Relaxed structures from a DFT study of N2 adsorbed on bare C54-TiSi2(001)

They can include metastable forms and reference structures, such as a clean host or a free molecule. Learned potentials proposed many of the starting structures, and made any amorphous part.

A slab (2 N, 64 Si and 32 Ti atoms), relaxed in r2SCAN+rVV10 with the first 48 atoms held:
98
Lattice="12.5473 0 0 -1.763 12.492 0 0 0 23" pbc="T T F"
Si 4.962 0.254 5
Ti 2.242 0.781 5
Si 12.07 1.307 5
Si 9.447 1.816 5
Ti 6.727 2.342 5
Si 4.008 2.869 5
Si 1.384 3.377 5
Ti 11.212 3.904 5
Si 8.493 4.43 5
Si 5.869 4.939 5
Ti 3.15 5.465 5
Si 0.43 5.992 5
Si 10.354 6.5 5
Ti 7.635 7.027 5
Si 4.915 7.553 5
Si 2.292 8.062 5
Ti -0.428 8.588 5
Si 9.4 9.115 5
Si 6.776 9.623 5
Ti 4.057 10.15 5
Si 1.337 10.676 5
Si -1.286 11.184 5
Ti 8.542 11.711 5
Si 5.822 12.238 5
Ti 0 0 7.127
Si 9.828 0.527 7.127
Si 7.204 1.035 7.127
Ti 4.485 1.562 7.127
Si 1.765 2.088 7.127
Si 11.689 2.596 7.127
Ti 8.97 3.123 7.127
Si 6.25 3.65 7.127
Si 3.627 4.158 7.127
Ti 0.907 4.684 7.127
Si 10.735 5.211 7.127
Si 8.112 5.719 7.127
Ti 5.392 6.246 7.127
Si 2.673 6.773 7.127
Si 0.049 7.281 7.127
Ti 9.877 7.808 7.127
Si 7.157 8.334 7.127
Si 4.534 8.842 7.127
Ti 1.815 9.369 7.127
Si -0.905 9.896 7.127
Si 9.019 10.404 7.127
Ti 6.299 10.931 7.127
Si 3.58 11.457 7.127
Si 0.956 11.965 7.127
Si 0.908 1.065 9.241
Si 1.837 5.702 9.241
Ti -0.88 6.279 9.236
Si 0.901 8.302 9.224
Si 5.35 9.917 9.206
Si 7.252 11.94 9.206
Si 3.53 0.536 9.251
Ti 10.765 1.594 9.346
Si 8.043 2.023 9.338
Si 5.446 2.475 9.285
Ti 2.686 3.102 9.278
Si -0.029 3.716 9.271
Si 9.821 4.204 9.28
Si 4.531 5.172 9.281
Si 8.905 6.886 9.275
Si 6.323 7.345 9.342
Ti 3.608 7.78 9.344
Si 10.832 8.804 9.274
Ti 8.09 9.417 9.274
Si 2.725 10.394 9.262
Ti 0.022 10.929 9.32
Si 9.886 11.456 9.266
Ti 4.515 12.439 9.272
Ti 7.173 4.676 9.681
Ti 0.41 2.402 11.346
Si 11.25 0.077 11.371
Ti 8.381 0.339 11.408
Si 3.186 1.675 11.37
Si 10.514 3.28 11.424
Ti 4.904 3.745 11.374
Si 2.019 4.459 11.383
Ti 9.418 5.615 11.38
Si 3.873 6.112 11.417
Ti 1.413 7.009 11.352
Si 11.244 7.559 11.408
Ti 5.993 9.034 11.411
Si 3.113 9.274 11.362
Si 0.594 9.382 11.352
Ti 10.599 10.192 11.363
Ti 2.013 11.643 11.359
Si -0.555 12.49 11.395
Si 5.704 1.126 11.523
Si -0.411 5.15 11.496
Si 8.675 8.228 11.51
Si 8.151 2.804 11.667
Si 6.216 6.581 11.684
Si 8.074 10.514 11.725
Si 4.539 11.328 11.705
N 6.88 4.029 11.817
N 7.442 5.325 11.835

A slab (2 N, 64 Si and 32 Ti atoms), relaxed in r2SCAN+rVV10 with the first 48 atoms held:
98
Lattice="12.5473 0 0 -1.763 12.492 0 0 0 23" pbc="T T F"
Si 4.962 0.254 5
Ti 2.242 0.781 5
Si 12.07 1.307 5
Si 9.447 1.816 5
Ti 6.727 2.342 5
Si 4.008 2.869 5
Si 1.384 3.377 5
Ti 11.212 3.904 5
Si 8.493 4.43 5
Si 5.869 4.939 5
Ti 3.15 5.465 5
Si 0.43 5.992 5
Si 10.354 6.5 5
Ti 7.635 7.027 5
Si 4.915 7.553 5
Si 2.292 8.062 5
Ti -0.428 8.588 5
Si 9.4 9.115 5
Si 6.776 9.623 5
Ti 4.057 10.15 5
Si 1.337 10.676 5
Si -1.286 11.184 5
Ti 8.542 11.711 5
Si 5.822 12.238 5
Ti 0 0 7.127
Si 9.828 0.527 7.127
Si 7.204 1.035 7.127
Ti 4.485 1.562 7.127
Si 1.765 2.088 7.127
Si 11.689 2.596 7.127
Ti 8.97 3.123 7.127
Si 6.25 3.65 7.127
Si 3.627 4.158 7.127
Ti 0.907 4.684 7.127
Si 10.735 5.211 7.127
Si 8.112 5.719 7.127
Ti 5.392 6.246 7.127
Si 2.673 6.773 7.127
Si 0.049 7.281 7.127
Ti 9.877 7.808 7.127
Si 7.157 8.334 7.127
Si 4.534 8.842 7.127
Ti 1.815 9.369 7.127
Si -0.905 9.896 7.127
Si 9.019 10.404 7.127
Ti 6.299 10.931 7.127
Si 3.58 11.457 7.127
Si 0.956 11.965 7.127
Ti 6.274 -0.001 9.243
Ti 11.662 6.247 9.245
Ti 8.089 9.37 9.246
Si 3.542 0.571 9.288
Si 0.91 1.068 9.262
Si 8.063 2.051 9.257
Si 5.429 2.55 9.304
Ti 2.697 3.126 9.253
Si -0.036 3.703 9.29
Si 9.874 4.192 9.262
Si 4.484 5.173 9.276
Si 1.856 5.673 9.291
Si 8.93 6.826 9.291
Si 6.293 7.321 9.258
Ti 3.602 7.808 9.338
Si 0.902 8.3 9.261
Si 10.821 8.791 9.293
Si 5.355 9.946 9.289
Si 2.722 10.44 9.261
Ti 0.023 10.932 9.348
Si 9.878 11.42 9.261
Si 7.242 11.913 9.289
Ti 10.761 1.564 9.35
Ti 7.18 4.683 9.354
Si 11.275 0.034 11.39
Ti 8.6 0.726 11.391
Si 3.144 1.889 11.425
Ti 0.365 2.387 11.389
Si 7.698 3.138 11.388
Si 10.217 3.082 11.393
Ti 5.023 3.859 11.441
Si 2.23 4.349 11.436
Ti 9.337 5.514 11.388
Si 6.647 6.224 11.384
Si 4.123 6.304 11.397
Ti 1.438 6.989 11.401
Ti 5.756 8.639 11.395
Si 3.074 9.316 11.385
Si 0.556 9.419 11.387
Ti 10.413 10.102 11.393
Ti 2.186 11.751 11.398
Si -0.523 12.444 11.393
Si 5.861 1.172 11.474
Si -0.468 5.065 11.464
Si 11.249 7.424 11.468
Si 8.503 8.19 11.47
Si 7.667 10.546 11.468
Si 4.924 11.312 11.464
N 5.037 3.848 13.581
N 5.054 3.849 14.689

A slab (2 N, 64 Si and 32 Ti atoms), relaxed in r2SCAN+rVV10 with the first 48 atoms held:
98
Lattice="12.5473 0 0 -1.763 12.492 0 0 0 23" pbc="T T F"
Si 4.962 0.254 5
Ti 2.242 0.781 5
Si 12.07 1.307 5
Si 9.447 1.816 5
Ti 6.727 2.342 5
Si 4.008 2.869 5
Si 1.384 3.377 5
Ti 11.212 3.904 5
Si 8.493 4.43 5
Si 5.869 4.939 5
Ti 3.15 5.465 5
Si 0.43 5.992 5
Si 10.354 6.5 5
Ti 7.635 7.027 5
Si 4.915 7.553 5
Si 2.292 8.062 5
Ti -0.428 8.588 5
Si 9.4 9.115 5
Si 6.776 9.623 5
Ti 4.057 10.15 5
Si 1.337 10.676 5
Si -1.286 11.184 5
Ti 8.542 11.711 5
Si 5.822 12.238 5
Ti 0 0 7.127
Si 9.828 0.527 7.127
Si 7.204 1.035 7.127
Ti 4.485 1.562 7.127
Si 1.765 2.088 7.127
Si 11.689 2.596 7.127
Ti 8.97 3.123 7.127
Si 6.25 3.65 7.127
Si 3.627 4.158 7.127
Ti 0.907 4.684 7.127
Si 10.735 5.211 7.127
Si 8.112 5.719 7.127
Ti 5.392 6.246 7.127
Si 2.673 6.773 7.127
Si 0.049 7.281 7.127
Ti 9.877 7.808 7.127
Si 7.157 8.334 7.127
Si 4.534 8.842 7.127
Ti 1.815 9.369 7.127
Si -0.905 9.896 7.127
Si 9.019 10.404 7.127
Ti 6.299 10.931 7.127
Si 3.58 11.457 7.127
Si 0.956 11.965 7.127
Si 6.312 7.329 9.244
Ti 3.589 7.832 9.245
Si 10.819 8.817 9.245
Ti 8.089 9.368 9.249
Si 5.358 9.92 9.245
Ti 0.041 10.906 9.245
Si 9.865 11.409 9.244
Ti 6.262 0.024 9.338
Si 3.505 0.478 9.265
Si 0.98 0.954 9.304
Ti 10.774 1.539 9.332
Si 8.015 2.072 9.298
Si 5.465 2.599 9.26
Si -0.073 3.647 9.26
Si 9.925 4.174 9.298
Ti 7.167 4.706 9.332
Si 4.414 5.292 9.305
Si 1.889 5.767 9.265
Ti -0.87 6.221 9.338
Si 8.944 6.797 9.273
Si 0.855 8.362 9.308
Si 2.775 10.376 9.309
Si 7.233 11.94 9.273
Ti 2.697 3.123 9.495
Si 4.273 1.595 11.197
Si 1.118 4.651 11.197
Si 11.31 0.005 11.369
Ti 8.63 0.763 11.401
Ti 0.317 2.161 11.377
Si 10.221 3.042 11.441
Si 7.717 3.203 11.44
Ti 5.075 4.085 11.378
Ti 9.311 5.482 11.402
Si 6.632 6.24 11.369
Si 11.183 7.687 11.391
Si 8.536 8.04 11.374
Ti 5.883 8.653 11.391
Ti 10.295 10.084 11.39
Si 7.642 10.697 11.374
Si 4.995 11.05 11.391
Si 4.041 6.628 11.483
Ti 1.336 7.115 11.46
Si 3.197 9.037 11.453
Si 0.434 9.7 11.451
Ti 2.295 11.623 11.46
Si -0.411 12.111 11.482
N 2.019 3.135 11.689
N 3.372 3.111 11.689
Si 6.212 0.692 12.15
Si 11.729 5.554 12.153

A slab (2 N, 64 Si and 32 Ti atoms), relaxed in rev-vdW-DF2 with the first 48 atoms held:
98
Lattice="12.6175 0 0 -1.7729 12.5619 0 0 0 23.1288" pbc="T T F"
Si 4.99 0.255 5.028
Ti 2.255 0.785 5.028
Si 12.138 1.314 5.028
Si 9.5 1.826 5.028
Ti 6.765 2.355 5.028
Si 4.03 2.885 5.028
Si 1.392 3.396 5.028
Ti 11.275 3.926 5.028
Si 8.541 4.455 5.028
Si 5.902 4.967 5.028
Ti 3.168 5.496 5.028
Si 0.432 6.026 5.028
Si 10.412 6.536 5.028
Ti 7.678 7.066 5.028
Si 4.942 7.595 5.028
Si 2.305 8.107 5.028
Ti -0.43 8.636 5.028
Si 9.453 9.166 5.028
Si 6.814 9.677 5.028
Ti 4.08 10.207 5.028
Si 1.344 10.736 5.028
Si -1.293 11.247 5.028
Ti 8.59 11.777 5.028
Si 5.855 12.306 5.028
Ti 0 0 7.167
Si 9.883 0.53 7.167
Si 7.244 1.041 7.167
Ti 4.51 1.571 7.167
Si 1.775 2.1 7.167
Si 11.755 2.611 7.167
Ti 9.02 3.141 7.167
Si 6.285 3.67 7.167
Si 3.647 4.181 7.167
Ti 0.912 4.71 7.167
Si 10.795 5.24 7.167
Si 8.157 5.751 7.167
Ti 5.422 6.281 7.167
Si 2.688 6.811 7.167
Si 0.049 7.322 7.167
Ti 9.932 7.852 7.167
Si 7.197 8.381 7.167
Si 4.559 8.892 7.167
Ti 1.825 9.421 7.167
Si -0.91 9.951 7.167
Si 9.069 10.462 7.167
Ti 6.334 10.992 7.167
Si 3.6 11.521 7.167
Si 0.961 12.032 7.167
Si 3.558 0.543 9.307
Si 0.913 1.064 9.287
Si 5.485 2.493 9.329
Ti 2.708 3.11 9.313
Si -0.024 3.712 9.3
Si 9.875 4.215 9.334
Si 4.567 5.205 9.333
Si 1.847 5.711 9.299
Ti -0.884 6.312 9.31
Si 8.957 6.929 9.328
Si 0.911 8.356 9.286
Si 10.886 8.876 9.308
Ti 8.13 9.474 9.323
Si 5.384 9.978 9.255
Si 2.73 10.453 9.315
Si 9.94 11.53 9.314
Si 7.285 12.006 9.255
Ti 4.54 12.509 9.323
Ti 10.822 1.604 9.388
Si 8.097 2.041 9.399
Si 6.347 7.382 9.398
Ti 3.621 7.818 9.388
Ti 0.025 10.991 9.373
Ti 7.22 4.71 9.731
Si 11.294 0.106 11.43
Si 3.196 1.719 11.446
Ti 0.418 2.399 11.397
Ti 4.944 3.776 11.427
Ti 9.496 5.645 11.427
Ti 1.405 7.023 11.4
Si 11.246 7.694 11.447
Si 3.148 9.315 11.43
Si 0.6 9.436 11.445
Ti 10.639 10.268 11.412
Ti 2.03 11.714 11.412
Si -0.55 12.546 11.449
Ti 8.423 0.331 11.465
Si 10.544 3.256 11.49
Si 2.128 4.414 11.474
Si -0.313 5.017 11.479
Si 3.899 6.168 11.489
Ti 6.018 9.09 11.465
Si 5.749 1.151 11.579
Si 8.693 8.27 11.579
Si 8.169 2.791 11.771
Si 6.274 6.631 11.769
Si 8.101 10.582 11.784
Si 4.567 11.4 11.781
N 6.927 4.064 11.873
N 7.513 5.356 11.874

A slab (2 N, 64 Si and 32 Ti atoms), relaxed in vdW-DF2 with the first 48 atoms held:
98
Lattice="12.8861 0 0 -1.8106 12.8293 0 0 0 23.621" pbc="T T F"
Si 5.096 0.261 5.135
Ti 2.303 0.802 5.135
Si 12.396 1.342 5.135
Si 9.702 1.865 5.135
Ti 6.909 2.405 5.135
Si 4.116 2.946 5.135
Si 1.421 3.468 5.135
Ti 11.515 4.009 5.135
Si 8.722 4.55 5.135
Si 6.028 5.072 5.135
Ti 3.235 5.613 5.135
Si 0.442 6.154 5.135
Si 10.634 6.676 5.135
Ti 7.841 7.217 5.135
Si 5.048 7.757 5.135
Si 2.354 8.28 5.135
Ti -0.44 8.82 5.135
Si 9.654 9.361 5.135
Si 6.959 9.883 5.135
Ti 4.166 10.424 5.135
Si 1.373 10.964 5.135
Si -1.321 11.486 5.135
Ti 8.773 12.027 5.135
Si 5.979 12.568 5.135
Ti 0 0 7.319
Si 10.093 0.541 7.319
Si 7.399 1.063 7.319
Ti 4.606 1.604 7.319
Si 1.813 2.144 7.319
Si 12.005 2.666 7.319
Ti 9.212 3.207 7.319
Si 6.419 3.749 7.319
Si 3.725 4.27 7.319
Ti 0.931 4.811 7.319
Si 11.025 5.352 7.319
Si 8.331 5.873 7.319
Ti 5.538 6.415 7.319
Si 2.745 6.956 7.319
Si 0.05 7.478 7.319
Ti 10.144 8.019 7.319
Si 7.35 8.559 7.319
Si 4.656 9.081 7.319
Ti 1.864 9.622 7.319
Si -0.929 10.163 7.319
Si 9.262 10.685 7.319
Ti 6.469 11.226 7.319
Si 3.677 11.766 7.319
Si 0.982 12.288 7.319
Si -0.029 3.746 9.445
Si 5.495 10.181 9.421
Si 7.434 12.258 9.441
Si 3.638 0.59 9.502
Si 0.953 1.055 9.466
Ti 11.058 1.614 9.533
Si 5.62 2.542 9.478
Ti 2.774 3.197 9.539
Si 1.874 5.867 9.46
Si 9.138 7.087 9.475
Si 0.917 8.557 9.487
Si 11.109 9.049 9.472
Ti 8.29 9.682 9.505
Si 2.806 10.659 9.497
Ti 0.028 11.22 9.542
Si 10.123 11.793 9.487
Ti 4.652 12.77 9.523
Si 8.311 2.091 9.628
Si 10.079 4.343 9.582
Si 4.656 5.301 9.573
Ti -0.892 6.415 9.585
Si 6.466 7.544 9.607
Ti 3.689 7.969 9.6
Ti 7.369 4.827 9.856
Ti 0.288 2.348 11.547
Si 11.486 0.091 11.619
Ti 5.177 3.774 11.624
Si 1.105 4.697 11.552
Ti 9.598 5.891 11.64
Ti 1.439 7.214 11.609
Ti 6.187 9.279 11.65
Si 3.24 9.553 11.642
Ti 10.856 10.518 11.561
Ti 2.059 11.956 11.579
Ti 8.54 0.358 11.667
Si 3.28 1.727 11.672
Si 11.472 8.013 11.675
Si 0.659 9.657 11.697
Si -0.596 12.812 11.684
Si 3.816 5.96 11.79
Si 5.781 1.081 11.912
Si 10.974 3.703 11.859
Si 8.906 8.568 11.909
N 7.18 4.135 12.019
N 7.584 5.517 12.022
Si 6.199 6.709 11.997
Si 8.558 2.942 12.081
Si 8.279 10.837 12.104
Si 4.639 11.65 12.151
Si -0.762 5.984 12.68

A slab (2 N, 64 Si and 32 Ti atoms), relaxed in optB88-vdW with the first 48 atoms held:
98
Lattice="12.6778 0 0 -1.7814 12.6219 0 0 0 23.2392" pbc="T T F"
Si 5.014 0.257 5.052
Ti 2.265 0.789 5.052
Si 12.195 1.321 5.052
Si 9.545 1.835 5.052
Ti 6.797 2.366 5.052
Si 4.05 2.899 5.052
Si 1.398 3.412 5.052
Ti 11.329 3.945 5.052
Si 8.581 4.476 5.052
Si 5.93 4.99 5.052
Ti 3.183 5.522 5.052
Si 0.434 6.054 5.052
Si 10.462 6.568 5.052
Ti 7.714 7.1 5.052
Si 4.966 7.632 5.052
Si 2.316 8.146 5.052
Ti -0.433 8.677 5.052
Si 9.498 9.21 5.052
Si 6.847 9.723 5.052
Ti 4.099 10.256 5.052
Si 1.351 10.787 5.052
Si -1.299 11.3 5.052
Ti 8.631 11.833 5.052
Si 5.883 12.365 5.052
Ti 0 0 7.201
Si 9.93 0.532 7.201
Si 7.279 1.046 7.201
Ti 4.532 1.578 7.201
Si 1.783 2.11 7.201
Si 11.811 2.623 7.201
Ti 9.063 3.156 7.201
Si 6.315 3.688 7.201
Si 3.665 4.201 7.201
Ti 0.916 4.733 7.201
Si 10.847 5.265 7.201
Si 8.196 5.779 7.201
Ti 5.448 6.311 7.201
Si 2.701 6.843 7.201
Si 0.049 7.357 7.201
Ti 9.98 7.889 7.201
Si 7.231 8.421 7.201
Si 4.581 8.934 7.201
Ti 1.834 9.466 7.201
Si -0.914 9.999 7.201
Si 9.113 10.512 7.201
Ti 6.364 11.045 7.201
Si 3.617 11.576 7.201
Si 0.966 12.089 7.201
Si 3.6 0.537 9.333
Si 0.93 1.039 9.316
Si 0.072 3.669 9.316
Si 9.832 4.287 9.343
Si 0.896 8.412 9.328
Si 10.924 8.91 9.328
Ti 8.164 9.516 9.333
Si 5.405 10.02 9.29
Si 2.749 10.507 9.344
Si 9.967 11.612 9.344
Si 7.311 12.053 9.333
Ti 10.869 1.615 9.401
Si 8.156 2.076 9.444
Si 5.517 2.502 9.361
Ti 2.734 3.14 9.391
Si 4.588 5.22 9.367
Si 1.812 5.762 9.354
Ti 11.769 6.306 9.44
Si 8.977 6.979 9.363
Ti 3.621 7.855 9.446
Ti 0.026 11.039 9.391
Ti 4.585 12.572 9.364
Si 6.355 7.431 9.453
Ti 7.242 4.756 9.752
Si 11.128 3.727 11.286
Ti 0.536 2.349 11.436
Ti 5.011 3.786 11.447
Ti 1.414 7.139 11.444
Ti 10.627 10.337 11.414
Ti 2.079 11.78 11.444
Si 11.344 0.159 11.452
Ti 8.45 0.46 11.506
Si 3.313 1.68 11.463
Si 1.732 4.582 11.548
Ti 9.476 5.728 11.483
Si 3.811 6.052 11.512
Si 11.233 7.851 11.506
Ti 6.044 9.143 11.511
Si 3.181 9.399 11.459
Si 0.593 9.55 11.477
Si -0.557 12.542 11.466
Si 5.804 1.15 11.663
Si 8.466 3.05 11.743
Si 8.677 8.4 11.673
Si 8.076 10.723 11.71
N 6.977 4.1 11.834
Si 6.168 6.66 11.831
Si 4.623 11.481 11.847
N 7.468 5.436 11.89
Si -0.606 5.787 12.275

A slab (2 N, 64 Si and 32 Ti atoms), relaxed in RPBE with the first 48 atoms held:
98
Lattice="12.7079 0 0 -1.7856 12.6519 0 0 0 23.2944" pbc="T T F"
Si 5.026 0.257 5.064
Ti 2.271 0.791 5.064
Si 12.225 1.324 5.064
Si 9.568 1.839 5.064
Ti 6.813 2.372 5.064
Si 4.059 2.906 5.064
Si 1.402 3.42 5.064
Ti 11.355 3.954 5.064
Si 8.602 4.487 5.064
Si 5.944 5.002 5.064
Ti 3.19 5.535 5.064
Si 0.435 6.069 5.064
Si 10.486 6.583 5.064
Ti 7.733 7.117 5.064
Si 4.978 7.65 5.064
Si 2.321 8.165 5.064
Ti -0.433 8.698 5.064
Si 9.52 9.232 5.064
Si 6.863 9.746 5.064
Ti 4.109 10.28 5.064
Si 1.354 10.813 5.064
Si -1.302 11.327 5.064
Ti 8.651 11.861 5.064
Si 5.896 12.395 5.064
Ti 0 0 7.218
Si 9.954 0.534 7.218
Si 7.296 1.048 7.218
Ti 4.542 1.582 7.218
Si 1.788 2.115 7.218
Si 11.839 2.629 7.218
Ti 9.085 3.163 7.218
Si 6.33 3.697 7.218
Si 3.673 4.211 7.218
Ti 0.919 4.744 7.218
Si 10.872 5.278 7.218
Si 8.216 5.792 7.218
Ti 5.461 6.326 7.218
Si 2.707 6.86 7.218
Si 0.05 7.374 7.218
Ti 10.003 7.908 7.218
Si 7.249 8.441 7.218
Si 4.592 8.955 7.218
Ti 1.838 9.489 7.218
Si -0.917 10.023 7.218
Si 9.134 10.537 7.218
Ti 6.38 11.071 7.218
Si 3.626 11.604 7.218
Si 0.968 12.118 7.218
Si 5.418 10.05 9.33
Si 7.342 12.09 9.33
Si 3.578 0.548 9.374
Si 0.92 1.076 9.353
Si 5.523 2.512 9.402
Ti 2.727 3.133 9.377
Si -0.029 3.739 9.371
Si 9.953 4.248 9.401
Si 4.593 5.24 9.4
Si 1.867 5.751 9.369
Ti -0.889 6.357 9.375
Si 9.022 6.977 9.401
Si 0.917 8.412 9.352
Si 10.968 8.941 9.375
Ti 8.191 9.538 9.382
Si 2.752 10.528 9.379
Ti 0.026 11.07 9.436
Si 10.008 11.612 9.379
Ti 4.569 12.603 9.382
Ti 10.896 1.615 9.456
Si 8.146 2.051 9.456
Si 6.4 7.438 9.457
Ti 3.65 7.874 9.456
Ti 7.273 4.744 9.815
Si 11.387 0.097 11.507
Si 3.23 1.731 11.522
Ti 0.428 2.418 11.487
Ti 4.983 3.808 11.517
Ti 9.564 5.681 11.517
Ti 1.411 7.072 11.488
Si 11.319 7.754 11.523
Si 3.159 9.391 11.506
Si 0.601 9.503 11.514
Ti 10.707 10.338 11.497
Ti 2.053 11.802 11.496
Si -0.549 12.638 11.516
Ti 8.488 0.351 11.554
Si 10.621 3.274 11.567
Si 2.147 4.451 11.551
Si -0.314 5.046 11.553
Si 3.928 6.217 11.565
Ti 6.059 9.138 11.554
Si 5.796 1.155 11.655
Si 8.75 8.334 11.656
Si 8.229 2.829 11.812
Si 6.319 6.66 11.813
Si 8.151 10.662 11.836
Si 4.61 11.478 11.835
N 6.976 4.098 11.996
N 7.571 5.391 11.996

A slab (64 Si and 32 Ti atoms), relaxed in vdW-DF2 with the first 48 atoms held:
96
Lattice="12.8861 0 0 -1.8106 12.8293 0 0 0 23.621" pbc="T T F"
Si 5.096 0.261 5.135
Ti 2.303 0.802 5.135
Si 12.396 1.342 5.135
Si 9.702 1.865 5.135
Ti 6.909 2.405 5.135
Si 4.116 2.946 5.135
Si 1.421 3.468 5.135
Ti 11.515 4.009 5.135
Si 8.722 4.55 5.135
Si 6.028 5.072 5.135
Ti 3.235 5.613 5.135
Si 0.442 6.154 5.135
Si 10.634 6.676 5.135
Ti 7.841 7.217 5.135
Si 5.048 7.757 5.135
Si 2.354 8.28 5.135
Ti -0.44 8.82 5.135
Si 9.654 9.361 5.135
Si 6.959 9.883 5.135
Ti 4.166 10.424 5.135
Si 1.373 10.964 5.135
Si -1.321 11.486 5.135
Ti 8.773 12.027 5.135
Si 5.979 12.568 5.135
Ti 0 0 7.319
Si 10.093 0.541 7.319
Si 7.399 1.063 7.319
Ti 4.606 1.604 7.319
Si 1.813 2.144 7.319
Si 12.005 2.666 7.319
Ti 9.212 3.207 7.319
Si 6.419 3.749 7.319
Si 3.725 4.27 7.319
Ti 0.931 4.811 7.319
Si 11.025 5.352 7.319
Si 8.331 5.873 7.319
Ti 5.538 6.415 7.319
Si 2.745 6.956 7.319
Si 0.05 7.478 7.319
Ti 10.144 8.019 7.319
Si 7.35 8.559 7.319
Si 4.656 9.081 7.319
Ti 1.864 9.622 7.319
Si -0.929 10.163 7.319
Si 9.262 10.685 7.319
Ti 6.469 11.226 7.319
Si 3.677 11.766 7.319
Si 0.982 12.288 7.319
Si 5.563 2.621 9.4
Si -0.034 3.721 9.444
Ti 6.41 0 9.53
Si 3.636 0.58 9.483
Si 0.913 1.054 9.545
Ti 11.045 1.581 9.496
Si 8.232 2.242 9.496
Si 10.229 4.214 9.547
Si 4.686 5.248 9.467
Si 1.869 5.882 9.455
Si 0.929 8.604 9.479
Si 11.083 9.03 9.491
Si 5.516 10.238 9.549
Si 2.839 10.623 9.485
Si 10.203 11.766 9.501
Si 7.272 12.347 9.477
Ti 2.795 3.228 9.581
Ti 7.353 4.874 9.551
Ti -0.848 6.368 9.593
Si 9.172 6.993 9.583
Si 6.564 7.489 9.558
Ti 3.739 7.925 9.639
Ti 8.308 9.641 9.63
Ti 0.013 11.238 9.558
Si 8.724 12.206 11.396
Ti 8.424 0.921 11.591
Ti 0.164 2.37 11.597
Ti 5.39 3.743 11.582
Si 1.076 4.684 11.567
Si 3.507 5.654 11.593
Ti 1.402 7.259 11.598
Ti 10.705 10.43 11.628
Ti 2.117 11.943 11.55
Si 3.306 1.669 11.657
Si 10.411 2.885 11.706
Ti 9.883 5.565 11.662
Si 5.987 6.338 11.694
Si 11.626 7.981 11.693
Ti 6.012 8.949 11.67
Si 3.177 9.509 11.667
Si 0.616 9.727 11.66
Si 8.097 3.586 11.756
Si -0.61 12.818 11.772
Si 9.042 8.037 11.869
Si 4.878 11.453 11.912
Si 5.79 0.808 12.145
Si 8.193 10.09 12.534
Si -0.633 5.95 12.73

A slab (64 Si and 32 Ti atoms), relaxed in optB88-vdW with the first 48 atoms held:
96
Lattice="12.6778 0 0 -1.7814 12.6219 0 0 0 23.2392" pbc="T T F"
Si 5.014 0.257 5.052
Ti 2.265 0.789 5.052
Si 12.195 1.321 5.052
Si 9.545 1.835 5.052
Ti 6.797 2.366 5.052
Si 4.05 2.899 5.052
Si 1.398 3.412 5.052
Ti 11.329 3.945 5.052
Si 8.581 4.476 5.052
Si 5.93 4.99 5.052
Ti 3.183 5.522 5.052
Si 0.434 6.054 5.052
Si 10.462 6.568 5.052
Ti 7.714 7.1 5.052
Si 4.966 7.632 5.052
Si 2.316 8.146 5.052
Ti -0.433 8.677 5.052
Si 9.498 9.21 5.052
Si 6.847 9.723 5.052
Ti 4.099 10.256 5.052
Si 1.351 10.787 5.052
Si -1.299 11.3 5.052
Ti 8.631 11.833 5.052
Si 5.883 12.365 5.052
Ti 0 0 7.201
Si 9.93 0.532 7.201
Si 7.279 1.046 7.201
Ti 4.532 1.578 7.201
Si 1.783 2.11 7.201
Si 11.811 2.623 7.201
Ti 9.063 3.156 7.201
Si 6.315 3.688 7.201
Si 3.665 4.201 7.201
Ti 0.916 4.733 7.201
Si 10.847 5.265 7.201
Si 8.196 5.779 7.201
Ti 5.448 6.311 7.201
Si 2.701 6.843 7.201
Si 0.049 7.357 7.201
Ti 9.98 7.889 7.201
Si 7.231 8.421 7.201
Si 4.581 8.934 7.201
Ti 1.834 9.466 7.201
Si -0.914 9.999 7.201
Si 9.113 10.512 7.201
Ti 6.364 11.045 7.201
Si 3.617 11.576 7.201
Si 0.966 12.089 7.201
Ti 6.35 0.007 9.334
Si 0.931 1.033 9.336
Ti 2.74 3.147 9.335
Si 0.094 3.646 9.33
Si 9.876 4.276 9.327
Si 4.542 5.243 9.337
Si 10.92 8.91 9.341
Ti 8.148 9.482 9.319
Si 2.725 10.554 9.347
Si 9.944 11.609 9.343
Si 3.595 0.594 9.354
Ti 10.854 1.594 9.407
Si 8.155 2.085 9.399
Si 5.513 2.562 9.358
Si 1.846 5.708 9.437
Si 9.013 6.934 9.379
Si 6.346 7.386 9.358
Ti 3.627 7.898 9.43
Si 0.904 8.394 9.371
Si 5.402 10.056 9.384
Ti 0.022 11.032 9.418
Si 7.29 12.061 9.39
Ti 7.261 4.734 9.459
Ti 11.785 6.299 9.469
Si 11.225 3.757 11.238
Ti 5.179 3.929 11.427
Ti 10.447 10.291 11.432
Ti 2.141 11.908 11.448
Si 11.321 0.149 11.479
Ti 8.518 0.652 11.532
Si 5.852 1.278 11.55
Ti 0.629 2.338 11.476
Si 8.195 3.251 11.529
Ti 9.43 5.632 11.504
Si 4.115 6.302 11.493
Si 6.64 6.263 11.51
Ti 1.496 7.09 11.497
Si 11.088 7.824 11.549
Ti 5.815 8.731 11.472
Si 0.579 9.547 11.523
Si 3.151 9.496 11.509
Si -0.616 12.46 11.476
Si 3.372 1.994 11.559
Si 8.541 8.273 11.573
Si 7.739 10.655 11.563
Si 4.832 11.481 11.637
Si 2.427 4.295 11.685
Si -0.632 5.801 12.234
